Relaxed structures from a DFT study of Si on In's site in free-standing monolayer InSe

They can include metastable forms and reference structures, such as a clean host or a free molecule. Learned potentials proposed many of the starting structures, and made any amorphous part.

A slab (In71Se72Si, net moment 1 μB), relaxed in HSE06:
144
Lattice="24.2335 0 0 -12.1167 20.9868 0 0 0 21" pbc="T T F"
Se -8.046 16.295 7.844
Se 8.047 16.295 7.844
Se 12.117 16.306 7.801
Se -10.022 19.82 7.751
Se 10.023 19.82 7.751
Se 8.083 2.335 7.923
Se 12.117 2.332 7.93
Se 16.152 2.335 7.923
Se 4.044 2.36 7.889
Se 20.191 2.36 7.889
Se -2.003 5.783 7.946
Se 2.004 5.783 7.946
Se 6.056 5.832 7.929
Se 10.096 5.83 7.928
Se 14.138 5.83 7.928
Se 18.178 5.832 7.929
Se -4.028 9.302 7.936
Se 0 9.301 7.935
Se 4.028 9.302 7.936
Se 8.073 9.322 7.919
Se 12.117 9.323 7.914
Se 16.161 9.322 7.919
Se -6.045 12.805 7.91
Se -2.013 12.807 7.919
Se 2.014 12.807 7.919
Se 6.046 12.805 7.91
Se 10.089 12.815 7.886
Se 14.145 12.815 7.886
Se -4.02 16.31 7.895
Se 0 16.313 7.914
Se 4.021 16.31 7.895
Se -6.018 19.817 7.87
Se -2.009 19.821 7.92
Se 2.01 19.821 7.92
Se 6.019 19.817 7.87
Se 0 2.151 8.052
In -10.091 17.514 9.008
In 10.092 17.513 9.008
In -8.07 13.99 9.139
In 8.071 13.99 9.139
In 12.117 14 9.106
In -6.053 17.481 9.118
In 6.053 17.481 9.118
In -8.068 20.98 9.06
In 8.069 20.98 9.06
In 12.117 -0.001 9.183
In 1.997 3.434 9.182
In 22.238 3.434 9.182
In 6.058 3.497 9.17
In 10.098 3.499 9.182
In 14.136 3.499 9.182
In 18.176 3.497 9.17
In -4.021 6.967 9.188
In 0 6.971 9.194
In 4.022 6.967 9.188
In 8.076 6.997 9.181
In 12.117 6.998 9.178
In 16.158 6.997 9.181
In -6.05 10.481 9.175
In -2.014 10.48 9.183
In 2.014 10.48 9.183
In 6.05 10.481 9.175
In 10.096 10.495 9.16
In 14.138 10.495 9.16
In -4.033 13.983 9.161
In 0 13.982 9.172
In 4.033 13.984 9.161
In -2.017 17.483 9.165
In 2.017 17.483 9.164
In 12.117 20.673 9.244
In -4.032 20.984 9.166
In 4.033 20.984 9.166
In 10.16 17.529 11.799
In 14.074 17.53 11.799
Si 0 0.104 11.94
In 4.012 0.055 11.857
In 20.223 0.055 11.858
In -8.093 14.03 11.94
In 8.094 14.03 11.94
In 12.117 14.008 11.907
In -6.082 17.499 11.916
In 6.083 17.499 11.916
In 8.052 0.002 11.966
In 12.117 0 11.983
In 16.183 0.002 11.966
In 2.021 3.474 11.98
In 6.062 3.503 11.97
In 10.098 3.498 11.981
In 14.136 3.499 11.981
In 18.172 3.503 11.97
In 22.213 3.475 11.98
In -4.027 6.983 11.99
In 0 6.986 11.993
In 4.028 6.983 11.99
In 8.078 7.002 11.98
In 12.117 7.002 11.977
In 16.156 7.002 11.98
In -6.06 10.503 11.975
In -2.018 10.494 11.982
In 2.019 10.494 11.982
In 6.061 10.503 11.974
In 10.098 10.506 11.959
In 14.136 10.506 11.959
In -4.045 14.001 11.96
In 0 13.994 11.971
In 4.046 14.001 11.96
In -2.027 17.491 11.964
In 2.028 17.491 11.963
Se -10.313 19.955 12.992
Se 10.314 19.955 12.992
Se -8.145 16.398 13.145
Se 8.145 16.398 13.145
Se 12.117 16.365 13.127
Se 0 2.208 13.219
Se 4.046 2.314 13.221
Se 8.073 2.33 13.228
Se 12.117 2.332 13.236
Se 16.161 2.33 13.227
Se 20.188 2.314 13.221
Se -2.007 5.797 13.249
Se 2.008 5.797 13.249
Se 6.06 5.828 13.235
Se 10.098 5.833 13.232
Se 14.137 5.833 13.232
Se 18.174 5.828 13.234
Se -4.041 9.326 13.23
Se 0 9.324 13.24
Se 4.042 9.326 13.23
Se 8.084 9.34 13.225
Se 12.117 9.342 13.217
Se 16.15 9.34 13.225
Se -2.027 12.835 13.223
Se 2.028 12.835 13.223
Se -6.079 12.853 13.205
Se 6.08 12.853 13.205
Se 10.11 12.853 13.188
Se 14.124 12.853 13.188
Se -4.069 16.342 13.199
Se 0 16.331 13.217
Se 4.07 16.342 13.199
Se -6.141 19.834 13.168
Se -2.039 19.822 13.219
Se 2.04 19.822 13.219
Se 6.142 19.834 13.168

A slab (In71Se72Si, net moment 1 μB), relaxed in HSE06:
144
Lattice="24.2335 0 0 -12.1167 20.9868 0 0 0 21" pbc="T T F"
Se 4.072 2.351 7.799
Se 20.167 2.351 7.801
Se -2.019 5.849 7.84
Se 2.024 5.849 7.84
Se -8.061 16.314 7.84
Se 8.067 16.314 7.844
Se 12.119 16.29 7.801
Se -6.039 19.815 7.84
Se 6.045 19.816 7.844
Se 0.002 2.291 7.94
Se 8.091 2.332 7.879
Se 12.119 2.332 7.886
Se 16.147 2.333 7.879
Se 6.066 5.842 7.879
Se 10.101 5.832 7.889
Se 14.137 5.832 7.889
Se 18.173 5.841 7.88
Se -4.038 9.332 7.888
Se 0.003 9.337 7.875
Se 4.043 9.332 7.888
Se 8.079 9.33 7.886
Se 12.119 9.327 7.889
Se 16.159 9.33 7.887
Se -6.054 12.824 7.887
Se -2.016 12.828 7.882
Se 2.021 12.828 7.882
Se 6.059 12.825 7.888
Se 10.093 12.818 7.879
Se 14.145 12.818 7.88
Se -4.029 16.32 7.874
Se 0.003 16.323 7.882
Se 4.035 16.321 7.874
Se -10.131 19.844 7.94
Se -2.013 19.822 7.888
Se 2.019 19.822 7.888
Se 10.138 19.844 7.935
In 4.079 0.031 9.055
In 8.082 0 9.13
In 12.12 0.004 9.146
In 16.156 0.001 9.132
In 20.163 0.03 9.055
In 2.066 3.517 9.055
In 6.072 3.506 9.112
In 10.106 3.501 9.141
In 14.132 3.502 9.141
In 18.166 3.505 9.113
In 22.173 3.518 9.057
In -4.036 7 9.13
In 0.003 7.002 9.107
In 4.041 7 9.13
In 8.086 7.002 9.141
In 12.119 6.997 9.145
In 16.153 7.002 9.141
In -6.058 10.494 9.145
In -2.016 10.499 9.137
In 2.021 10.499 9.137
In 6.063 10.494 9.146
In 10.099 10.488 9.141
In 14.14 10.488 9.141
In -8.073 13.992 9.13
In -4.033 13.992 9.137
In 0.003 13.993 9.139
In 4.038 13.992 9.136
In 8.078 13.991 9.132
In 12.119 13.98 9.113
In 10.108 17.447 9.055
In 14.133 17.444 9.057
In -6.051 17.488 9.107
In -2.014 17.487 9.136
In 2.02 17.488 9.136
In 6.056 17.488 9.11
In 0.002 0.001 9.231
In 4.069 0.069 11.845
In 20.173 0.069 11.845
In 2.094 3.489 11.845
In 22.144 3.49 11.847
In 10.146 17.436 11.845
In 14.094 17.433 11.846
Si 0.002 0.001 11.887
In 8.063 -0.001 11.936
In 12.12 0.001 11.948
In 16.176 0 11.938
In 6.076 3.508 11.919
In 10.104 3.5 11.942
In 14.133 3.501 11.942
In 18.161 3.508 11.92
In -4.025 6.984 11.936
In 0.003 6.983 11.908
In 4.031 6.983 11.936
In 8.083 7.001 11.942
In 12.119 6.997 11.947
In 16.155 7.001 11.943
In -6.056 10.495 11.948
In -2.015 10.493 11.938
In 2.02 10.493 11.937
In 6.061 10.496 11.948
In 10.098 10.49 11.942
In 14.14 10.49 11.943
In -8.081 14.009 11.936
In -4.037 13.996 11.938
In 0.003 13.993 11.94
In 4.042 13.996 11.937
In 8.088 14.009 11.938
In 12.119 13.974 11.92
In -6.068 17.498 11.908
In -2.02 17.49 11.937
In 2.026 17.489 11.937
In 6.073 17.498 11.911
Se 0.003 2.092 12.921
Se -10.304 19.944 12.92
Se 10.311 19.944 12.927
Se 4.044 2.335 13.183
Se 8.073 2.331 13.185
Se 12.119 2.333 13.201
Se 16.163 2.332 13.187
Se 20.194 2.335 13.183
Se -1.991 5.771 13.168
Se 1.996 5.77 13.167
Se 6.055 5.826 13.185
Se 10.097 5.83 13.198
Se 14.141 5.83 13.199
Se 18.183 5.827 13.185
Se -4.029 9.315 13.189
Se 0.003 9.303 13.18
Se 4.034 9.315 13.189
Se 8.08 9.329 13.201
Se 12.119 9.332 13.199
Se 16.159 9.33 13.201
Se -6.064 12.84 13.19
Se -2.019 12.826 13.192
Se 2.025 12.826 13.192
Se 6.069 12.841 13.19
Se 10.102 12.832 13.187
Se 14.138 12.834 13.185
Se -4.059 16.338 13.18
Se 0.003 16.328 13.192
Se 4.063 16.337 13.182
Se 12.119 16.322 13.183
Se -8.114 16.377 13.167
Se 8.122 16.378 13.167
Se -6.122 19.83 13.167
Se -2.033 19.823 13.189
Se 2.038 19.823 13.19
Se 6.128 19.832 13.167

A slab (In71Se72Si, charge -1), relaxed in HSE06:
144
Lattice="24.2335 0 0 -12.1167 20.9868 0 0 0 21" pbc="T T F"
Se 4.07 2.35 7.796
Se 20.162 2.351 7.794
Se -2.022 5.851 7.841
Se 2.021 5.851 7.842
Se -8.063 16.312 7.843
Se 8.06 16.311 7.842
Se 12.116 16.286 7.796
Se -6.04 19.812 7.841
Se 6.039 19.812 7.842
Se -0.001 2.293 7.939
Se 8.089 2.331 7.88
Se 12.117 2.33 7.886
Se 16.143 2.331 7.88
Se 6.063 5.841 7.88
Se 10.099 5.831 7.889
Se 14.134 5.831 7.889
Se 18.17 5.841 7.881
Se -4.04 9.332 7.889
Se 0 9.337 7.876
Se 4.04 9.332 7.889
Se 8.076 9.329 7.887
Se 12.117 9.326 7.89
Se 16.157 9.329 7.887
Se -6.056 12.823 7.889
Se -2.018 12.827 7.883
Se 2.017 12.827 7.883
Se 6.055 12.823 7.889
Se 10.09 12.816 7.881
Se 14.143 12.816 7.881
Se -4.031 16.318 7.876
Se 0 16.321 7.883
Se 4.03 16.318 7.876
Se -10.133 19.841 7.939
Se -2.015 19.82 7.888
Se 2.015 19.82 7.888
Se 10.131 19.841 7.94
In 4.075 0.03 9.056
In 12.117 0.002 9.147
In 20.156 0.032 9.057
In 2.064 3.516 9.057
In 6.067 3.503 9.112
In 10.104 3.5 9.142
In 14.129 3.5 9.142
In 18.166 3.503 9.112
In 22.167 3.516 9.057
In -4.038 6.999 9.133
In -0.001 7.001 9.11
In 4.037 6.999 9.133
In 8.082 7 9.142
In 12.117 6.996 9.147
In 16.151 7.001 9.142
In -6.06 10.493 9.148
In -2.018 10.498 9.139
In 2.018 10.498 9.139
In 6.059 10.493 9.148
In 10.095 10.487 9.143
In 14.138 10.487 9.143
In -8.075 13.992 9.133
In -4.035 13.99 9.139
In 0 13.991 9.14
In 4.034 13.99 9.139
In 8.074 13.991 9.133
In 12.117 13.981 9.114
In 10.104 17.441 9.057
In 14.127 17.442 9.059
In -6.054 17.487 9.11
In -2.017 17.486 9.138
In 2.016 17.486 9.138
In 6.053 17.486 9.111
In -4.038 20.984 9.132
In 4.037 20.984 9.132
In -0.001 0.002 9.233
In 4.07 0.064 11.849
Si 0 -0.001 11.895
In 20.166 0.064 11.85
In 2.088 3.49 11.851
In 6.073 3.506 11.922
In 10.102 3.499 11.946
In 14.131 3.499 11.946
In 18.161 3.506 11.922
In 22.146 3.49 11.851
In -4.026 6.984 11.943
In 0 6.981 11.915
In 4.026 6.984 11.942
In 8.081 7 11.946
In 16.152 6.999 11.946
In -2.017 10.492 11.943
In 2.017 10.492 11.943
In 10.096 10.489 11.947
In 14.137 10.489 11.947
In -8.082 14.008 11.943
In -4.039 13.994 11.942
In 0 13.991 11.945
In 4.039 13.994 11.942
In 8.081 14.008 11.943
In 12.117 13.975 11.924
In 10.138 17.433 11.851
In 14.095 17.434 11.852
In -6.07 17.496 11.914
In -2.022 17.488 11.942
In 2.022 17.488 11.942
In 6.071 17.496 11.915
In -4.054 20.982 11.942
In 4.055 20.982 11.942
In 12.117 -0.001 11.952
In 12.117 6.996 11.952
In -6.057 10.494 11.953
In 6.057 10.494 11.953
Se 0 2.094 12.924
Se -10.3 19.941 12.925
Se 10.302 19.94 12.924
Se 4.042 2.333 13.185
Se 8.072 2.33 13.188
Se 12.117 2.331 13.205
Se 16.161 2.33 13.188
Se 20.192 2.333 13.186
Se -1.994 5.773 13.175
Se 1.994 5.773 13.174
Se 6.054 5.826 13.188
Se 10.095 5.829 13.203
Se 14.138 5.829 13.203
Se 18.18 5.826 13.188
Se -4.031 9.316 13.196
Se 0 9.303 13.186
Se 4.031 9.316 13.196
Se 8.077 9.328 13.206
Se 12.117 9.33 13.204
Se 16.156 9.328 13.206
Se -6.065 12.838 13.196
Se -2.021 12.824 13.197
Se 2.021 12.824 13.197
Se 6.064 12.838 13.196
Se 10.098 12.831 13.189
Se 14.135 12.831 13.189
Se -4.06 16.335 13.185
Se 0 16.325 13.197
Se 4.059 16.335 13.185
Se 12.116 16.321 13.187
Se -8.114 16.374 13.174
Se 8.114 16.373 13.175
Se -6.118 19.827 13.175
Se -2.033 19.82 13.195
Se 2.033 19.82 13.195
Se 6.12 19.828 13.174

A slab (In71Se72Si, charge -1), relaxed in HSE06:
144
Lattice="24.2335 0 0 -12.1167 20.9868 0 0 0 21" pbc="T T F"
Se -10.019 19.787 7.419
Se 10.024 19.786 7.417
Se -8.033 16.275 7.529
Se 8.038 16.275 7.528
Se 12.119 16.286 7.477
Se 10.09 5.818 7.645
Se 14.148 5.818 7.644
Se 8.064 9.302 7.626
Se 12.119 9.303 7.61
Se 16.174 9.302 7.625
Se -6.032 12.791 7.603
Se -2.007 12.798 7.64
Se 2.011 12.798 7.64
Se 6.037 12.791 7.602
Se 10.086 12.793 7.567
Se 14.152 12.794 7.567
Se -4.017 16.311 7.6
Se 0.002 16.317 7.624
Se 4.022 16.311 7.599
Se -6.038 19.826 7.59
Se -2.017 19.829 7.638
Se 2.021 19.829 7.637
Se 6.043 19.827 7.589
Se 8.055 2.339 7.66
Se 12.119 2.333 7.652
Se 16.183 2.339 7.659
Se 3.964 2.385 7.729
Se 20.274 2.385 7.728
Se 6.039 5.816 7.668
Se 18.2 5.816 7.668
Se -4.01 9.287 7.659
Se 0.003 9.275 7.698
Se 4.014 9.287 7.66
Se -1.981 5.728 7.815
Se 1.985 5.727 7.816
Se 0.003 2.145 7.866
In -10.082 17.494 8.694
In 10.087 17.495 8.693
In -8.065 13.974 8.823
In 8.07 13.974 8.823
In 12.119 13.987 8.782
In -6.06 17.482 8.819
In 6.065 17.482 8.817
In -8.112 20.962 8.801
In 8.117 20.962 8.8
In 6.027 3.49 8.938
In 10.087 3.489 8.903
In 14.151 3.489 8.902
In 18.212 3.49 8.936
In 8.063 6.979 8.9
In 12.119 6.982 8.884
In 16.175 6.979 8.9
In -6.037 10.47 8.878
In -2.009 10.472 8.921
In 2.013 10.473 8.921
In 6.041 10.47 8.879
In 10.094 10.479 8.85
In 14.144 10.479 8.85
In -4.032 13.982 8.864
In 0.002 13.985 8.885
In 4.037 13.982 8.863
In -2.018 17.487 8.872
In 2.023 17.487 8.872
In -4.051 20.983 8.889
In 0.002 20.985 8.898
In 4.056 20.983 8.888
In -4.014 6.962 8.952
In 0.002 6.97 9.035
In 4.019 6.962 8.952
In 12.119 20.59 8.957
In -1.925 3.393 9.152
In 1.93 3.392 9.153
In 10.147 17.527 11.488
In 14.092 17.526 11.488
In 3.964 0.044 11.599
In 20.275 0.044 11.598
Si 0.003 0.147 11.581
In 10.101 10.496 11.648
In 14.138 10.496 11.648
In -8.091 14.021 11.622
In 8.096 14.021 11.621
In 12.119 13.998 11.58
In -6.09 17.501 11.618
In 6.096 17.501 11.616
In 8.035 0.003 11.689
In 12.119 0 11.697
In 16.204 0.003 11.688
In 6.022 3.501 11.735
In 10.088 3.489 11.702
In 14.15 3.489 11.701
In 18.216 3.501 11.733
In -4.037 7.029 11.744
In 4.041 7.029 11.744
In 8.072 6.991 11.699
In 12.119 6.99 11.683
In 16.166 6.991 11.698
In -6.062 10.517 11.676
In -2.02 10.515 11.722
In 2.025 10.515 11.722
In 6.067 10.517 11.677
In -4.049 14.013 11.662
In 0.002 14.012 11.684
In 4.054 14.013 11.662
In -2.028 17.5 11.671
In 2.033 17.5 11.67
In 0.002 7.023 11.832
In -1.856 3.476 11.978
In 1.861 3.475 11.98
Se -10.329 19.894 12.661
Se 10.334 19.896 12.66
Se 12.119 16.343 12.79
Se -8.136 16.366 12.837
Se 8.141 16.366 12.836
Se 12.119 2.33 12.95
Se 10.103 5.83 12.945
Se 14.135 5.83 12.944
Se 8.09 9.343 12.923
Se 12.119 9.336 12.911
Se 16.148 9.343 12.923
Se 10.114 12.843 12.868
Se 14.124 12.843 12.868
Se -6.084 12.864 12.905
Se -2.03 12.871 12.938
Se 2.035 12.872 12.938
Se 6.089 12.864 12.905
Se 0.003 16.35 12.926
Se -4.07 16.351 12.901
Se 4.075 16.351 12.9
Se -6.147 19.822 12.88
Se -2.04 19.826 12.93
Se 2.045 19.826 12.93
Se 6.152 19.822 12.878
Se 4.044 2.288 12.988
Se 8.071 2.325 12.956
Se 16.167 2.325 12.955
Se 20.194 2.288 12.986
Se 6.072 5.84 12.982
Se 18.166 5.84 12.981
Se -4.063 9.386 12.97
Se 0.002 9.406 13.011
Se 4.068 9.386 12.97
Se -2.064 5.928 13.056
Se 2.069 5.928 13.056
Se 0.002 2.733 13.583

A slab (In71Se72Si, charge +1), relaxed in rev-vdW-DF2:
144
Lattice="24.2958 0 0 -12.1479 21.0408 0 0 0 21" pbc="T T F"
Se 8.109 2.337 7.84
Se 12.148 2.336 7.845
Se 16.187 2.337 7.84
Se 4.078 2.355 7.76
Se 20.218 2.355 7.76
Se 10.124 5.845 7.848
Se 14.171 5.845 7.847
Se -2.027 5.862 7.8
Se 2.027 5.862 7.801
Se 6.078 5.854 7.84
Se 18.218 5.854 7.84
Se 12.148 9.35 7.847
Se -4.051 9.354 7.847
Se 0 9.358 7.835
Se 4.051 9.354 7.847
Se 8.097 9.352 7.845
Se 16.198 9.352 7.845
Se 10.117 12.85 7.84
Se 14.178 12.85 7.839
Se -6.072 12.856 7.847
Se -2.024 12.859 7.842
Se 2.023 12.859 7.842
Se 6.072 12.855 7.847
Se 12.148 16.331 7.76
Se -8.085 16.355 7.8
Se -4.044 16.362 7.835
Se 0 16.364 7.842
Se 4.043 16.362 7.835
Se 8.084 16.354 7.799
Se -6.058 19.865 7.799
Se -2.022 19.872 7.847
Se 2.021 19.872 7.847
Se 6.058 19.865 7.799
Se 0 2.29 7.897
Se -10.166 19.896 7.899
Se 10.165 19.896 7.899
In 4.085 0.028 9.047
In 20.209 0.028 9.048
In 2.068 3.524 9.048
In 22.228 3.525 9.048
In 10.129 17.488 9.047
In 14.166 17.488 9.048
In 8.101 -0.002 9.125
In 12.148 0.003 9.141
In 16.194 -0.002 9.125
In 6.085 3.514 9.111
In 10.13 3.51 9.137
In 14.166 3.51 9.137
In 18.211 3.513 9.11
In -4.05 7.017 9.126
In -0.001 7.018 9.105
In 4.05 7.017 9.127
In 8.105 7.018 9.137
In 12.148 7.014 9.14
In 16.191 7.018 9.137
In -2.024 10.524 9.133
In 2.024 10.524 9.133
In 6.076 10.519 9.141
In 10.122 10.513 9.137
In 14.173 10.513 9.137
In 18.219 10.519 9.141
In -8.096 14.026 9.125
In -4.046 14.026 9.133
In 0 14.027 9.135
In 4.045 14.026 9.133
In 8.096 14.025 9.125
In 12.148 14.014 9.111
In -6.071 17.532 9.104
In -2.022 17.531 9.133
In 2.022 17.531 9.133
In 6.07 17.532 9.104
In -0.001 0.002 9.236
In 4.08 0.075 11.841
In 20.218 0.075 11.842
In 2.102 3.492 11.843
In 22.192 3.494 11.842
In 10.173 17.472 11.841
In 14.121 17.472 11.842
Si 0 -0.001 11.9
In 8.08 -0.002 11.937
In 12.148 0.001 11.949
In 16.216 -0.002 11.936
In 6.089 3.516 11.923
In 10.129 3.508 11.944
In 14.167 3.508 11.944
In 18.206 3.516 11.922
In -4.038 6.998 11.937
In 0 6.998 11.911
In 4.038 6.998 11.938
In 8.102 7.018 11.944
In 12.148 7.014 11.948
In 16.193 7.018 11.944
In -6.075 10.52 11.949
In -2.022 10.518 11.94
In 2.022 10.518 11.94
In 6.075 10.519 11.949
In 10.121 10.515 11.944
In 14.174 10.515 11.944
In -8.107 14.044 11.937
In -4.05 14.03 11.939
In 0 14.027 11.943
In 4.05 14.03 11.939
In 8.107 14.044 11.937
In 12.148 14.01 11.923
In -6.087 17.542 11.91
In -2.028 17.533 11.939
In 2.028 17.533 11.939
In 6.087 17.541 11.91
Se -0.001 2.096 12.959
Se -10.331 19.993 12.959
Se 10.331 19.992 12.959
Se 4.052 2.339 13.225
Se 8.091 2.335 13.223
Se 12.148 2.337 13.24
Se 16.204 2.335 13.223
Se 20.244 2.339 13.225
Se -1.997 5.777 13.203
Se 1.997 5.776 13.203
Se 6.069 5.839 13.224
Se 10.121 5.843 13.237
Se 14.175 5.843 13.237
Se 18.227 5.839 13.223
Se -4.042 9.335 13.227
Se 0 9.323 13.219
Se 4.042 9.335 13.227
Se 8.098 9.352 13.24
Se 12.148 9.355 13.236
Se 16.198 9.352 13.24
Se -6.085 12.873 13.227
Se -2.028 12.857 13.231
Se 2.027 12.857 13.231
Se 6.084 12.873 13.227
Se 10.125 12.866 13.223
Se 14.171 12.866 13.224
Se -8.144 16.423 13.202
Se -4.074 16.379 13.219
Se 0 16.368 13.231
Se 4.073 16.379 13.218
Se 8.143 16.423 13.203
Se 12.147 16.363 13.224
Se -6.146 19.881 13.204
Se -2.043 19.873 13.227
Se 2.043 19.873 13.227
Se 6.146 19.882 13.202

A slab (In71Se72Si, net moment 1 μB), relaxed in rev-vdW-DF2:
144
Lattice="24.2958 0 0 -12.1479 21.0408 0 0 0 21" pbc="T T F"
Se 8.109 2.336 7.844
Se 12.147 2.336 7.846
Se 16.186 2.337 7.84
Se 4.08 2.355 7.763
Se 20.217 2.357 7.758
Se 10.124 5.845 7.85
Se 14.171 5.846 7.848
Se -2.027 5.864 7.8
Se 2.027 5.864 7.802
Se 6.078 5.854 7.844
Se 18.217 5.855 7.84
Se 12.148 9.349 7.849
Se -4.051 9.355 7.849
Se 0 9.359 7.837
Se 4.05 9.354 7.849
Se 8.097 9.351 7.847
Se 16.199 9.352 7.846
Se 10.117 12.849 7.84
Se 14.179 12.849 7.841
Se -6.071 12.855 7.849
Se -2.023 12.859 7.844
Se 2.022 12.858 7.843
Se 6.071 12.854 7.847
Se 12.15 16.33 7.759
Se -8.083 16.353 7.801
Se -4.043 16.361 7.837
Se -0.001 16.363 7.842
Se 4.042 16.361 7.835
Se 8.083 16.352 7.797
Se -6.056 19.864 7.802
Se -2.022 19.871 7.849
Se 2.02 19.871 7.847
Se 6.055 19.864 7.797
Se 0 2.29 7.905
Se -10.164 19.895 7.905
Se 10.165 19.896 7.901
In 20.208 0.029 9.045
In 10.129 17.486 9.045
In 4.087 0.028 9.051
In 12.147 0.002 9.142
In 2.068 3.525 9.052
In 6.084 3.513 9.114
In 10.13 3.509 9.139
In 14.165 3.509 9.137
In 18.211 3.513 9.109
In 22.227 3.526 9.051
In -4.049 7.017 9.126
In 0 7.018 9.105
In 4.048 7.016 9.129
In 8.104 7.018 9.139
In 12.147 7.013 9.141
In 16.191 7.018 9.137
In -2.024 10.524 9.134
In 2.024 10.524 9.134
In 6.076 10.518 9.142
In 10.122 10.512 9.137
In 14.174 10.513 9.137
In 18.22 10.519 9.143
In -8.095 14.026 9.127
In -4.045 14.026 9.135
In 0 14.027 9.136
In 4.045 14.025 9.132
In 8.095 14.026 9.125
In 12.148 14.015 9.109
In -6.071 17.531 9.105
In -2.022 17.531 9.134
In 2.021 17.531 9.132
In 6.071 17.532 9.101
In 14.167 17.486 9.052
In -4.048 21.038 9.129
In 4.047 21.038 9.125
In -0.001 -0.001 9.243
In 4.079 0.071 11.848
In 20.216 0.071 11.842
In 2.101 3.497 11.848
In 22.195 3.497 11.848
In 10.169 17.472 11.842
In 14.126 17.473 11.849
Si -0.001 -0.001 11.909
In 6.088 3.515 11.927
In 10.129 3.507 11.948
In 14.167 3.507 11.945
In 18.208 3.515 11.923
In -4.038 6.999 11.94
In 0 6.999 11.913
In 4.036 6.999 11.943
In 8.102 7.018 11.948
In 16.193 7.017 11.946
In -2.022 10.518 11.943
In 2.022 10.519 11.942
In 10.121 10.515 11.946
In 14.174 10.515 11.946
In -8.105 14.044 11.94
In -4.05 14.03 11.943
In 0 14.027 11.945
In 4.05 14.03 11.94
In 8.105 14.045 11.938
In 12.148 14.01 11.923
In -6.086 17.541 11.913
In -2.027 17.532 11.942
In 2.028 17.532 11.94
In 6.087 17.541 11.909
In -4.069 21.037 11.943
In 4.068 21.037 11.938
In 12.148 0 11.952
In 12.148 7.013 11.951
In -6.074 10.52 11.952
In 6.074 10.52 11.952
Se -0.001 2.101 12.962
Se -10.329 19.99 12.962
Se 10.326 19.989 12.959
Se 4.051 2.339 13.228
Se 8.092 2.335 13.226
Se 12.149 2.337 13.242
Se 16.204 2.335 13.222
Se 20.243 2.338 13.223
Se -1.998 5.782 13.207
Se 1.996 5.781 13.209
Se 6.068 5.84 13.227
Se 10.121 5.843 13.239
Se 14.175 5.843 13.238
Se 18.227 5.839 13.223
Se -4.041 9.336 13.229
Se 0 9.325 13.221
Se 4.041 9.337 13.23
Se 8.098 9.352 13.242
Se 12.148 9.354 13.238
Se 16.198 9.351 13.241
Se -6.083 12.872 13.23
Se -2.027 12.857 13.233
Se 2.028 12.858 13.232
Se 6.083 12.873 13.228
Se 10.124 12.866 13.223
Se 14.17 12.865 13.224
Se -8.139 16.419 13.208
Se -4.072 16.378 13.221
Se 0.001 16.368 13.232
Se 4.073 16.379 13.217
Se 8.139 16.42 13.204
Se 12.146 16.362 13.223
Se -6.143 19.878 13.209
Se -2.041 19.872 13.23
Se 2.042 19.872 13.228
Se 6.143 19.879 13.204
